Relaxed structures: amorphous Co73B22Sc5

A learned potential made each cell by melting and quenching, and DFT then relaxed it at 0 K.

A cell of the glass, with its volume free (22 B, 73 Co and 5 Sc atoms), relaxed in r2SCAN:
100
Lattice="10.0349 0 0 0 10.0349 0 0 0 10.0349" pbc="T T T"
Co 0.665 9.398 0.056
B 0.851 2.907 0.241
Co 9.146 4.052 0.349
Co 1.49 5.092 0.269
Co 5.127 7.378 0.304
Co 7.569 10.002 0.294
Co 2.982 8.741 0.36
Co 7.416 7.378 0.497
Co 4.998 9.941 0.457
Co 4.862 2.368 0.61
Co 9.49 6.396 0.556
B 1.531 7.228 0.735
Co 7.192 2.119 0.771
Co 4.06 4.801 0.88
Co 9.726 1.433 1.186
Sc 2.358 1.204 1.462
Co 9.097 8.897 1.58
B 7.92 5.321 1.735
Co 3.268 6.886 1.904
Co 6.167 8.74 2.126
Co 0.962 3.582 2.156
B 2.524 4.902 2.2
Co 1.48 8.619 2.243
Co 6.093 6.326 2.269
Co 8.47 3.206 2.365
Co 5.146 1.077 2.452
Co 0.937 6.276 2.494
Sc 5.977 3.689 2.654
B 9.455 5.013 2.658
Co 3.724 9.209 2.714
B 0.259 0.201 2.807
Co 8.527 7.045 2.757
Co 3.469 3.131 2.885
B 0.084 1.933 3.102
Sc 7.795 0.568 3.191
Co 4.12 5.327 3.528
B 3.588 1.162 3.73
Co 7.692 5.12 3.831
Co 4.625 7.517 3.909
Co 9.845 8.58 3.954
Co 1.863 4.901 4.152
Co 1.888 10.019 4.162
Co 9.733 3.588 4.31
Co 7.021 8.071 4.334
Co 1.79 2.353 4.366
B 5.96 6.109 4.386
Co 1.957 7.41 4.438
Co 5.381 9.75 4.463
Co 5.42 2.02 4.63
Co 7.655 2.736 4.572
Co 9.796 6.035 4.81
Co 9.838 1.07 5.006
Co 5.713 4.326 5.278
B 8.659 7.552 5.323
Co 3.483 3.655 5.352
B 8.798 9.365 5.436
Co 3.453 8.873 5.526
Co 3.512 1.152 5.719
B 8.356 4.451 5.7
Co 3.613 5.995 5.788
Co 7.409 0.732 5.944
Co 7.32 6.178 5.916
B 1.393 6.128 6.021
Co 0.872 4.092 6.18
Co 5.431 7.813 6.203
B 6.709 2.604 6.307
Co 0.26 8.042 6.362
B 5.535 5.744 6.737
Co 1.806 0.164 6.805
Co 8.765 2.743 6.761
Co 5.384 0.188 6.908
B 0.593 1.965 6.936
Co 4.882 2.62 6.941
Co 7.66 8.491 6.852
Co 2.418 7.574 7.142
Co 9.461 0.247 7.232
Co 2.494 2.663 7.261
Co 6.882 4.258 7.388
B 4.336 6.741 7.632
Co 2.037 5.215 7.825
Sc 9.159 5.772 7.782
Co 4.349 4.736 8.035
B 7.667 0.212 8.072
B 0.685 8.998 8.086
Co 6.441 6.728 8.236
Co 4.119 8.698 8.263
Co 0.442 3.487 8.427
Co 6.576 1.91 8.46
B 8.309 3.497 8.613
Co 3.768 1.054 8.655
B 2.289 9.512 8.682
B 4.711 2.974 8.831
Co 6.315 8.941 8.811
Co 1.25 1.297 8.938
Co 0.957 7.205 8.923
Co 8.825 8.372 8.885
Co 8.891 1.664 9.074
Co 3.249 6.511 9.369
Co 2.781 3.252 9.544
Sc 6.494 4.717 9.846

A cell of the glass, with its volume free (22 B, 73 Co and 5 Sc atoms), relaxed in r2SCAN:
100
Lattice="10.0579 0 0 0 10.0579 0 0 0 10.0579" pbc="T T T"
Co 2.014 5.382 0.41
Co 8.261 0.156 0.628
Co 2.183 1.482 0.586
Sc 9.972 2.73 0.58
Co 5.965 5.197 0.629
Co 6.718 7.546 0.766
Co 4.364 0.403 0.927
B 2.692 3.441 0.853
Sc 3.83 7.318 1.109
Co 9.882 5.735 1.2
B 7.799 5.912 1.175
Co 0.446 9.845 1.282
Co 6.024 2.975 1.518
Co 9.025 8.04 1.611
B 5.673 8.976 1.601
Co 1.252 7.725 1.832
B 7.964 1.99 1.942
Co 8.038 4.126 1.935
Co 3.934 4.581 1.947
Co 6.38 0.758 2.066
Co 2.578 9.627 2.153
Co 1.568 3.466 2.459
B 7.167 8.829 2.593
Sc 3.913 2.046 2.843
B 9.894 4.567 2.79
Co 1.84 5.767 2.864
Co 8.654 0.246 2.992
Co 1.06 1.209 2.986
Co 6.04 4.889 3.061
Co 7.684 6.681 3.074
Co 5.494 7.324 3.075
Co 9.362 2.663 3.291
Co 4.651 9.482 3.319
B 2.894 4.254 3.684
Co 0.007 6.721 3.836
B 8.504 8.434 3.784
Co 6.888 2.796 3.896
Co 3.941 6.028 4.037
Co 2.533 7.964 3.951
Co 0.395 9.147 4.242
Co 8.289 4.804 4.301
Co 6.498 0.545 4.376
Co 2.565 0.302 4.472
B 8.471 1.445 4.584
Co 4.629 3.908 4.672
Co 0.486 4.263 4.677
Co 2.365 2.704 4.826
Co 6.576 8.297 4.896
B 8.95 3.053 5.237
Co 6.396 5.858 5.303
B 4.797 7.281 5.29
Co 0.312 1.514 5.515
Co 4.784 1.685 5.489
Co 8.474 7.085 5.536
Co 8.449 9.742 5.544
Co 2.48 4.97 5.561
B 1 7.753 5.588
Co 4.252 9.156 5.598
B 2.619 1.363 6.194
Co 6.112 3.64 6.333
Co 2.878 7.251 6.277
Co 7.701 1.962 6.366
Co 0.46 6.049 6.415
Co 1.781 9.454 6.609
Co 8.465 4.459 6.662
Co 4.472 5.456 6.664
Co 6.183 10.013 6.651
Co 1.031 3.508 6.839
B 9.907 0.496 7.146
Co 3.579 3.142 7.132
Co 9.675 8.52 7.075
Co 5.591 7.586 7.17
B 7.505 8.429 7.329
Co 3.881 0.579 7.421
B 3.602 8.734 7.572
Co 2.308 5.391 7.835
Co 8.619 6.481 7.87
Co 1.626 1.438 7.955
Co 5.714 1.998 8.014
Co 6.4 5.318 8.041
Co 8.048 0.392 8.068
Co 9.358 2.483 8.067
B 7.381 3.273 8.095
Co 0.17 4.863 8.638
Co 3.595 7.135 8.632
B 6.966 7.274 8.716
Co 2.107 3.384 9.014
Co 0.172 0.132 9.131
B 3.497 1.325 9.112
Sc 0.912 7.485 9.108
Co 8.467 8.499 9.244
Sc 5.654 9.396 9.162
B 6.143 3.662 9.348
Co 4.149 4.923 9.25
B 5.422 6.752 9.29
Co 2.684 9.506 9.352
Co 8.15 4.575 9.56
Co 7.474 2.158 9.91
B 8.547 6.668 9.906
Co 4.372 2.764 10.048

A cell of the glass, with its volume free (22 B, 73 Co and 5 Sc atoms), relaxed in r2SCAN:
100
Lattice="10.0635 0 0 0 10.0635 0 0 0 10.0635" pbc="T T T"
Co 5.492 4.739 0.076
Co 1.74 8.846 0.381
Co 9.908 7.023 0.835
Co 5.632 9.495 0.828
B 3.171 7.328 0.868
Co 8.804 1.751 0.993
Co 5.173 7.061 1
B 4.435 3.456 1.142
Co 0.972 4.99 1.078
Co 3.482 0.82 1.206
Co 2.388 3.121 1.197
Co 1.077 1.184 1.274
Sc 8.255 4.609 1.333
Co 9.578 9.265 1.36
Co 3.402 5.341 1.667
Co 7.499 0.182 2.264
B 6.631 6.479 2.259
Co 1.754 7.102 2.276
Co 3.825 8.7 2.277
Co 6.598 2.57 2.403
Co 5.72 4.682 2.423
Co 8.343 7.467 2.519
Co 0.18 3.056 2.557
Co 1.676 9.55 2.588
Co 5.257 0.67 2.822
B 8.456 2.17 2.896
Co 4.109 2.691 2.931
Co 6.211 8.391 2.934
B 2.076 2.16 2.98
Co 9.866 5.683 3.193
Co 9.664 0.597 3.271
Co 4.789 6.674 3.333
Co 1.97 4.259 3.447
B 2.894 6.116 3.567
Co 0.233 8.197 3.669
Co 8.302 3.85 3.942
Co 2.995 0.647 4.054
Co 7.17 6.013 4.187
Co 4.176 4.661 4.257
B 4.522 9.421 4.285
B 6.279 9.823 4.377
B 0.163 4.067 4.454
B 8.939 7.007 4.534
Co 8.088 8.929 4.472
Co 7.574 1.409 4.591
Co 6.073 3.456 4.563
Co 2.734 8.289 4.551
B 1.15 9.782 4.57
Co 0.922 2.034 4.749
Co 1.454 6.234 4.926
Co 3.075 2.773 5.046
B 3.737 6.486 5.149
Co 5.038 1.397 5.152
Co 5.3 7.892 5.252
Co 9.587 0.357 5.67
B 7.469 4.502 5.697
Co 9.267 5.446 5.755
Co 0.183 8.038 6.058
Co 9.012 3.018 6.151
B 4.697 3.319 6.183
Co 1.209 3.929 6.192
Co 5.656 5.28 6.177
Co 6.593 9.912 6.324
Co 1.792 0.09 6.428
Co 3.251 4.919 6.439
Co 4.05 9.697 6.493
B 8.133 1.235 6.662
Co 6.64 2.661 6.733
Sc 7.522 7.323 6.654
Co 3.329 7.406 6.909
B 5.225 8.173 7.213
Co 2.971 2.398 7.252
Co 1.327 6.123 7.26
Co 0.695 1.953 7.516
Co 5.012 1.389 7.69
Co 8.797 9.424 7.71
B 7.145 0.796 8.041
Co 4.752 4.033 8.098
Co 9.956 4.435 8.11
Co 1.294 8.522 8.11
Sc 7.449 4.627 8.194
B 3.357 5.832 8.188
Co 5.311 6.555 8.388
Co 9.537 6.837 8.436
Co 8.607 2.112 8.509
Co 5.95 9.359 8.568
Co 2.649 0.407 8.655
Co 2.204 4.142 8.806
Co 3.835 8.372 9.25
Co 0.302 0.51 9.344
B 1.865 2.09 9.421
B 9.67 8.64 9.45
B 4.461 0.354 9.462
Co 3.857 2.418 9.543
Co 1.882 6.525 9.549
B 3.906 6.175 9.788
Co 0.208 3.117 9.946
Co 7.966 10.035 9.862
Sc 6.301 2.053 10.001
Sc 7.393 7.526 9.971

A cell of the glass, with its volume free (22 B, 73 Co and 5 Sc atoms), relaxed in r2SCAN:
100
Lattice="10.0324 0 0 0 10.0324 0 0 0 10.0324" pbc="T T T"
Co 4.959 6.442 0.041
B 8.918 7.365 0.046
Co 1.218 4.172 0.238
Co 6.008 0.254 0.287
Co 7.545 5.834 0.317
Co 6.876 8.099 0.37
Co 4.413 8.658 0.372
B 8.935 9.013 0.704
Co 3.657 4.468 0.93
Co 2.13 2.25 1.073
B 1.755 5.977 1.079
Co 0.581 7.915 1.144
Co 0.551 0.38 1.153
B 5.342 3.288 1.271
B 5.903 4.98 1.321
B 7.829 1.589 1.422
Co 9.769 2.619 1.419
Co 3.853 0.588 1.612
Co 9.659 5.363 1.621
Co 7.455 3.527 1.71
Co 7.602 9.721 2.071
Co 3.404 6.677 2.222
Co 5.891 6.833 2.192
Co 8.497 7.46 2.185
Co 5.998 1.682 2.389
Co 2.426 8.94 2.387
Co 5.304 8.989 2.528
Co 3.777 2.638 2.604
Co 1.829 4.487 2.578
Co 7.532 5.433 2.905
Co 9.967 9.275 3.026
Co 0.949 6.772 3.081
Co 5.155 4.513 3.18
Co 8.335 1.519 3.42
Sc 1.174 1.784 3.519
Co 9.294 3.85 3.457
B 4.377 0.812 3.556
B 9.174 6.226 3.753
B 3.155 5.419 3.909
B 8.222 9.389 4.074
Co 7.17 7.576 4.201
Co 6.34 0.031 4.295
Co 7.155 3.461 4.414
Co 4.761 6.703 4.363
Co 3.965 9.107 4.424
B 6.395 5.553 4.534
Co 3.118 3.576 4.578
Co 5.232 2.195 4.738
Co 2.468 7.275 4.662
Co 1.519 9.299 4.721
B 9.181 2.336 5.015
Co 9.563 7.785 5.087
Sc 0.828 4.976 5.184
Co 9.503 0.314 5.286
Co 3.015 1.198 5.271
Co 8.224 5.434 5.299
B 5.712 8.434 5.365
Co 5.206 4.432 5.748
Co 7.342 1.564 5.905
Co 3.134 5.503 6.137
B 4.01 2.713 6.228
Co 7.589 9.046 6.234
B 3.024 9.439 6.204
Co 0.854 2.278 6.274
Co 6.389 6.713 6.326
B 2.427 3.465 6.448
Co 5.071 0.168 6.45
Co 4.148 7.77 6.458
Co 8.891 3.517 6.598
B 9.568 8.986 6.903
Co 1.304 0.12 7.014
Sc 1.614 7.42 7.219
Co 6.948 4.53 7.359
Co 5.531 2.412 7.517
Sc 8.741 6.619 7.545
Co 9.104 1.041 7.553
Co 3.013 1.624 7.723
Co 4.82 5.877 7.732
B 7.529 2.437 7.788
Co 1.201 4.289 7.83
Co 3.774 3.886 7.899
Co 6.822 0.522 8.111
Co 5.824 8.269 8.225
Co 3.435 9.268 8.153
B 4.818 0.647 8.542
B 3.857 7.402 8.545
B 6.523 6.266 8.648
Co 8.253 8.869 8.64
Co 0.813 1.842 9.007
Co 0.453 9.116 8.979
Co 2.777 5.625 9.08
B 2.531 3.121 9.223
Sc 8.893 3.811 9.293
Co 5.686 4.292 9.411
Co 0.403 6.24 9.466
Co 4.287 2.212 9.805
Co 6.725 2.315 9.765
Co 2.443 0.273 9.858
Co 8.663 0.822 9.893
Co 2.412 7.722 9.949
